Relaxed structures from a DFT study of the aqueous cleavage of the Si-H bond of Si(GeH3)2(OH)-H (a cluster model of SiGe) by HF; 3 further explicit waters

They can include metastable forms and fragments. Learned potentials proposed many of the starting structures.

The reactants' complex (1 F, 2 Ge, 15 H, 4 O and 1 Si atoms, singlet), relaxed in B3LYP-D4 in a continuum of water:
23
pbc="F F F"
O 0.496 -1.161 -1.13
Si -0.344 -1.692 0.213
Ge 0.628 -0.846 2.231
Ge -2.617 -0.966 0.029
H -0.316 -3.182 0.247
F 2.032 2.413 0.106
O -0.659 0.951 -2.447
O -0.349 2.39 -0.223
O 2.877 -0.08 -0.629
H 1.415 -0.794 -0.971
H -0.089 -1.462 3.453
H 0.475 0.686 2.314
H 2.131 -1.185 2.339
H -3.182 -1.213 -1.387
H -2.741 0.541 0.335
H -3.499 -1.731 1.039
H 1.006 2.4 -0.02
H -0.264 0.12 -2.088
H -1.578 0.724 -2.657
H -0.784 1.89 0.488
H -0.537 1.878 -1.064
H 2.644 0.827 -0.332
H 3.256 -0.508 0.155

The products' complex (1 F, 2 Ge, 15 H, 4 O and 1 Si atoms, singlet), relaxed in B3LYP-D4 in a continuum of water:
23
pbc="F F F"
O -0.542 1.1 -0.637
Si -1.095 -0.422 -0.919
Ge -0.566 -0.975 -3.186
Ge -0.317 -1.965 0.745
H -2.687 0.176 2.464
F -2.732 -0.388 -0.794
O 2.387 0.68 1.684
O -0.112 1.781 1.867
O 2.263 1.299 -1.014
H 1.283 1.34 -1.031
H 0.96 -1.129 -3.335
H -1.05 0.132 -4.144
H -1.236 -2.305 -3.582
H -0.711 -1.502 2.162
H -0.912 -3.366 0.5
H 1.22 -2.07 0.674
H -0.447 1.399 0.321
H 2.308 -0.285 1.727
H 0.782 1.358 1.944
H -0.694 1.271 2.453
H -3.105 0.794 2.615
H 2.445 0.881 0.718
H 2.557 2.196 -1.233

An intermediate (1 F, 2 Ge, 15 H, 4 O and 1 Si atoms, singlet), relaxed in B3LYP-D4 in a continuum of water:
23
pbc="F F F"
O 1.265 -0.653 -1.159
Si -0.367 -1.165 -1.056
Ge -1.935 -0.251 0.529
Ge -0.927 0.555 -2.794
H -0.837 -2.298 -1.904
F 0.181 -2.383 0.192
O 1.074 1.15 2.219
O 1.681 1.785 -0.12
O 1.313 -1.351 2.36
H 1.875 -1.201 -0.637
H -2.036 -0.962 1.904
H -1.626 1.238 0.832
H -3.362 -0.255 -0.08
H -0.163 0.408 -4.153
H -0.653 2.048 -2.409
H -2.426 0.584 -3.239
H 0.868 -1.793 1.594
H 0.14 1.383 2.371
H 1.313 1.45 1.228
H 1.03 2.393 -0.507
H 1.557 0.925 -0.608
H 1.148 0.102 2.282
H 0.887 -1.708 3.155

An intermediate (1 F, 2 Ge, 15 H, 4 O and 1 Si atoms, singlet), relaxed in B3LYP-D4 in a continuum of water:
23
pbc="F F F"
O -0.658 -0.735 -1.173
Si 0.207 -0.338 0.877
Ge -1.829 0.883 1.15
Ge 2.03 0.687 -0.286
H 0.141 -1.815 0.874
F 0.819 -0.176 2.477
O 0.96 -2.562 -2.396
O -0.799 1.445 -2.821
O -0.802 -0.105 4.756
H -0.718 0.036 -1.792
H -1.822 1.713 2.454
H -2.054 1.856 -0.026
H -3.045 -0.068 1.204
H 3.178 1.065 0.678
H 1.574 1.984 -0.991
H 2.613 -0.243 -1.373
H 1.849 -2.32 -2.092
H 0.831 -3.47 -2.078
H -0.112 -1.416 -1.641
H -0.565 1.234 -3.739
H -0.073 2.01 -2.509
H -1.52 0.476 4.463
H -0.205 -0.142 3.983
